Relaxed crystal structures

Ba2CuSi2O7 (P-421m), relaxed in r2SCAN:
{"group": "P-42_1m", "cell": {"a": 8.33, "c": 5.282}, "sites": [["Ba", "4e", 0.1671, 0.6671, 0.4916], ["Cu", "2a", 0, 0, 0], ["Si", "4e", 0.3658, 0.8658, 0.0235], ["O", "2c", 0, 0.5, 0.8718], ["O", "4e", 0.3662, 0.8662, 0.7202], ["O", "8f", 0.0789, 0.1974, 0.8459]]}

Pb2ZnSi2O7 (P-421m), relaxed in r2SCAN:
{"group": "P-42_1m", "cell": {"a": 8.027, "c": 5.291}, "sites": [["Pb", "4e", 0.1731, 0.6731, 0.4945], ["Zn", "2a", 0, 0, 0], ["Si", "4e", 0.3573, 0.8573, 0.0472], ["O", "2c", 0, 0.5, 0.8955], ["O", "4e", 0.337, 0.837, 0.7473], ["O", "8f", 0.0815, 0.1897, 0.8022]]}

Ra2SrSi2O7 (P-421m), relaxed in r2SCAN:
{"group": "P-42_1m", "cell": {"a": 8.863, "c": 5.51}, "sites": [["Ra", "4e", 0.1646, 0.6646, 0.4879], ["Sr", "2a", 0, 0, 0], ["Si", "4e", 0.37, 0.87, 0.0717], ["O", "2c", 0, 0.5, 0.8624], ["O", "4e", 0.3531, 0.8531, 0.7818], ["O", "8f", 0.0714, 0.2192, 0.7864]]}

Ba2PdSi2O7 (P-421m), relaxed in r2SCAN:
{"group": "P-42_1m", "cell": {"a": 8.71, "c": 5.014}, "sites": [["Ba", "4e", 0.1707, 0.6707, 0.5018], ["Pd", "2a", 0, 0, 0], ["Si", "4e", 0.373, 0.873, 0.9831], ["O", "2c", 0, 0.5, 0.8976], ["O", "4e", 0.3764, 0.8764, 0.6643], ["O", "8f", 0.0792, 0.2093, 0.8892]]}

Ba2PdSi2O7 (P-421m), relaxed in r2SCAN:
{"group": "P-42_1m", "cell": {"a": 8.52, "c": 5.314}, "sites": [["Ba", "4e", 0.1669, 0.6669, 0.4918], ["Pd", "2a", 0, 0, 0], ["Si", "4e", 0.3681, 0.8681, 0.04], ["O", "2c", 0, 0.5, 0.8646], ["O", "4e", 0.363, 0.863, 0.7394], ["O", "8f", 0.0778, 0.2076, 0.8154]]}

Ba2CoSi2O7 (P-421m), relaxed in PBEsol:
{"group": "P-42_1m", "cell": {"a": 8.184, "c": 5.376}, "sites": [["Ba", "4e", 0.1657, 0.6657, 0.4911], ["Co", "2a", 0, 0, 0], ["Si", "4e", 0.3629, 0.8629, 0.0395], ["O", "2c", 0, 0.5, 0.8597], ["O", "4e", 0.3612, 0.8612, 0.7401], ["O", "8f", 0.0786, 0.1934, 0.8221]]}

LiAc2Si2O7 (P-421m), relaxed in r2SCAN:
{"group": "P-42_1m", "cell": {"a": 8.357, "c": 4.944}, "sites": [["Ac", "4e", 0.1717, 0.6717, 0.4983], ["Li", "2a", 0, 0, 0], ["Si", "4e", 0.3646, 0.8646, 0.054], ["O", "2c", 0, 0.5, 0.8365], ["O", "4e", 0.3707, 0.8707, 0.7268], ["O", "8f", 0.0716, 0.2018, 0.7967]]}

Ra2MgSi2O7 (P-421m), relaxed in r2SCAN:
{"group": "P-42_1m", "cell": {"a": 8.299, "c": 5.577}, "sites": [["Ra", "4e", 0.1647, 0.6647, 0.4891], ["Mg", "2a", 0, 0, 0], ["Si", "4e", 0.3636, 0.8636, 0.0407], ["O", "2c", 0, 0.5, 0.8712], ["O", "4e", 0.359, 0.859, 0.7527], ["O", "8f", 0.0772, 0.1962, 0.8314]]}

Ra2ZnSi2O7 (P-421m), relaxed in r2SCAN:
{"group": "P-42_1m", "cell": {"a": 8.281, "c": 5.584}, "sites": [["Ra", "4e", 0.1651, 0.6651, 0.49], ["Zn", "2a", 0, 0, 0], ["Si", "4e", 0.3637, 0.8637, 0.0372], ["O", "2c", 0, 0.5, 0.8731], ["O", "4e", 0.3596, 0.8596, 0.7503], ["O", "8f", 0.0777, 0.1963, 0.8318]]}
